Relaxed structures: Al0.75Ga0.25Sb/InAs on InAs0.8125P0.1875(110)

Each layer is strained to the substrate's lattice, and an alloy is one quasirandom cell.

Bulk Al0.75Ga0.25Sb, strained in its (110) plane (12 Al, 4 Ga and 16 Sb atoms), relaxed in r2SCAN+rVV10:
32
Lattice="8.5532 0 0 0 12.096 0 0 0 8.7955" pbc="T T T"
Al 0.002 0.009 1.096
Al 4.274 0.009 1.096
Sb 2.14 4.518 1.1
Sb 6.413 4.523 1.097
Al 0.003 6.065 1.099
Al 4.273 6.065 1.098
Sb 2.139 10.555 1.088
Sb 6.415 10.562 1.1
Sb 0.002 1.498 3.299
Sb 4.275 1.49 3.311
Al 2.141 3.04 3.304
Al 6.412 3.041 3.304
Sb 0 7.543 3.312
Sb 4.277 7.539 3.309
Al 2.142 9.082 3.305
Al 6.412 9.082 3.306
Al 0.001 0.016 5.5
Ga 4.273 0.007 5.501
Sb 2.138 4.536 5.497
Sb 6.415 4.54 5.499
Ga 0.003 6.064 5.501
Ga 4.274 6.063 5.5
Sb 2.143 10.572 5.506
Sb 6.409 10.579 5.496
Sb 0 1.503 7.695
Sb 4.277 1.494 7.684
Al 2.14 3.041 7.691
Al 6.412 3.042 7.69
Sb 4.271 7.547 7.686
Sb 0.007 7.551 7.684
Ga 2.142 9.08 7.686
Al 6.412 9.087 7.687

Bulk InAs, strained in its (110) plane (InAs), relaxed in r2SCAN+rVV10:
{"group": "Imm2", "cell": {"a": 4.277, "b": 4.324, "c": 6.048}, "sites": [["As", "2b", 0, 0.5, 0.2491], ["In", "2a", 0, 0, 0.0009]]}

A superlattice of the two layers (24 Al, 32 As, 8 Ga, 32 In and 32 Sb atoms), relaxed in r2SCAN:
128
Lattice="8.5532 0 0 0 12.096 0 0 0 34.8866" pbc="T T T"
Al 0 0.121 1.04
Al 4.276 0.121 1.049
Al 0 6.169 1.048
Al 4.277 6.169 1.042
Sb 2.14 4.633 1.138
Sb 6.414 4.631 1.14
Sb 2.138 10.679 1.148
Sb 6.415 10.679 1.142
Sb 0.001 1.603 3.265
Sb 4.276 1.597 3.282
Al 2.14 3.146 3.328
Al 6.413 3.146 3.333
Sb 0 7.646 3.279
Sb 4.277 7.641 3.274
Al 2.142 9.186 3.339
Al 6.412 9.187 3.332
Al 0.002 0.126 5.476
Ga 4.273 0.116 5.48
Sb 2.138 4.644 5.516
Sb 6.416 4.648 5.52
Ga 0.003 6.173 5.478
Ga 4.274 6.172 5.476
Sb 2.143 10.679 5.529
Sb 6.41 10.688 5.515
Sb 0 1.609 7.678
Sb 4.277 1.603 7.67
Al 2.14 3.149 7.708
Al 6.413 3.15 7.709
Sb 0.005 7.657 7.67
Sb 4.273 7.652 7.671
Ga 2.142 9.183 7.706
Al 6.413 9.195 7.705
Al 0.002 0.116 9.876
Al 4.275 0.116 9.875
Sb 2.14 4.625 9.915
Sb 6.413 4.628 9.913
Al 0.003 6.17 9.878
Al 4.274 6.17 9.878
Sb 2.139 10.663 9.902
Sb 6.415 10.67 9.914
Sb 0.003 1.605 12.077
Sb 4.275 1.601 12.083
Al 2.14 3.149 12.126
Al 6.414 3.147 12.124
Sb 0 7.653 12.084
Sb 4.277 7.65 12.082
Al 2.141 9.192 12.123
Al 6.413 9.193 12.127
Al 0 0.124 14.275
Ga 4.275 0.116 14.265
Sb 2.138 4.639 14.33
Sb 6.415 4.639 14.33
Ga 0.001 6.168 14.261
Ga 4.276 6.168 14.262
Sb 2.144 10.678 14.332
Sb 6.409 10.683 14.33
Sb 4.277 1.61 16.437
Sb 0.001 7.659 16.435
Sb 4.278 7.653 16.439
Sb 0 1.621 16.454
Ga 2.143 9.173 16.523
Al 6.412 9.201 16.547
Al 2.141 3.154 16.552
Al 6.412 3.154 16.551
As 2.14 4.43 18.636
As 6.413 4.434 18.633
As 2.139 10.467 18.611
As 6.415 10.478 18.631
In 0.003 5.963 18.673
In 4.274 5.964 18.68
In 0.005 12.004 18.677
In 4.272 12.005 18.67
As 0.001 1.392 20.846
As 4.276 1.391 20.841
In 2.138 2.915 20.802
In 6.415 2.915 20.797
As 0.001 7.443 20.844
As 4.276 7.446 20.848
In 2.138 8.968 20.789
In 6.416 8.966 20.799
As 2.138 4.417 22.971
As 6.414 4.416 22.969
In -0.001 5.943 23.007
In 4.276 5.943 23.008
As 2.138 10.465 22.965
As 6.415 10.466 22.971
In 0 11.991 23.01
In 4.276 11.991 23.007
In 2.138 2.922 25.141
In 6.414 2.922 25.14
In 2.138 8.97 25.137
In 6.414 8.969 25.14
As 0 1.396 25.171
As 4.276 1.395 25.169
As -0.001 7.443 25.169
As 4.276 7.444 25.17
As 2.138 4.42 27.308
As 6.414 4.42 27.307
In -0.001 5.946 27.338
In 4.276 5.946 27.338
As 2.138 10.467 27.306
As 6.414 10.468 27.307
In 0 11.993 27.338
In 4.276 11.993 27.338
As 0 1.394 29.507
As 4.276 1.393 29.509
In 2.138 2.919 29.467
In 6.414 2.919 29.467
As 0 7.441 29.509
As 4.276 7.441 29.508
In 2.138 8.966 29.467
In 6.414 8.966 29.466
As 2.138 4.42 31.628
As 6.414 4.419 31.629
As 2.138 10.467 31.629
As 6.415 10.467 31.627
In 0 5.942 31.682
In 4.276 5.942 31.68
In 0 11.989 31.677
In 4.276 11.989 31.681
As 0 1.404 33.845
In 2.138 2.934 33.793
In 6.415 2.934 33.794
As 4.277 7.456 33.848
In 2.138 8.985 33.797
In 6.415 8.985 33.794
As 4.276 1.404 33.851
As 0 7.454 33.851
